Computed properties of Sr2Ag2ZrSe2S3 (C2/m)

This crystal was modelled from Sr2Ag2ZrS5 (C2/m; itself a constructed crystal) by replacing 40% of the S by Se in an ordered pattern.

We optimised the atoms and lattice with plane-wave HSE06 in VASP, keeping the symmetry. For comparison we relaxed it with r2SCAN (VASP) and the machine-learned potential SevenNet-0+D3(BJ).

Computing times, on virtual CPUs of a shared Intel Xeon server
Method | k-points | One run
HSE06 (VASP) | 3×3×3 | 8.7 min on 16 CPUs
r2SCAN (VASP) | 7×7×7 | 3.1 min on 6 CPUs
OFR2 (VASP) | 7×7×7 | 4.6 min on 2 CPUs
SevenNet-0+D3(BJ) | n/a | under 1 s on 1 CPU
One run is the wall time to compute the 10-atom cell from scratch, at fixed geometry with those k-points, plus any analysis of its bands, orbitals and charges, which differs between methods. Semilocal runs correct the energies, forces and stresses of HSE06 (VASP) for a coarse k-mesh, and a single run's time leaves them out.

The formation energy's elemental references include the S8 molecule. The HSE06 k-mesh is coarse, which can put its gap about 0.1 eV off.

The crystal is monoclinic (C2/m). Its primitive cell in fractional coordinates:
a, b, c = 3.923, 6.883, 9.503 Å; α, β, γ = 78.13°, 101.91°, 106.56°
S 0.5 0.5 0.5
S 0.6046 0.2651 0.9441
S 0.3954 0.7349 0.0559
Se 0.8253 0.921 0.7296
Se 0.1747 0.079 0.2704
Sr 0.8561 0.4514 0.2607
Sr 0.1439 0.5486 0.7393
Zr 0 0 0
Ag 0.6511 0.8792 0.423
Ag 0.3489 0.1208 0.577

Property | HSE06 | r2SCAN | SevenNet-0+D3(BJ)
Band gap (eV) | 0.94 | 0.38 | n/a
Formation energy (eV/atom) | −1.436 | −1.508 | −1.384
Volume per atom (Å³) | 23.77 | 23.77 | 22.94
Bulk modulus (GPa) | n/a | n/a | 60
Harmonic-mean electron mass (m_e) | n/a | 0.521 | n/a
Harmonic-mean hole mass (m_e) | n/a | 0.44 | n/a

In HSE06 the gap is indirect; the valence edge is mainly Se p and Ag d. PBEsol in the program VASP disagrees on the band gap, giving 0.00 eV.

At 0 K, SevenNet-0+D3(BJ) finds no imaginary vibration in a supercell of 80 atoms. Its HSE06 energy of mixing from Sr2Ag2ZrS5 and Sr2Ag2ZrSe5 in the C2/m structure is +10 meV/atom.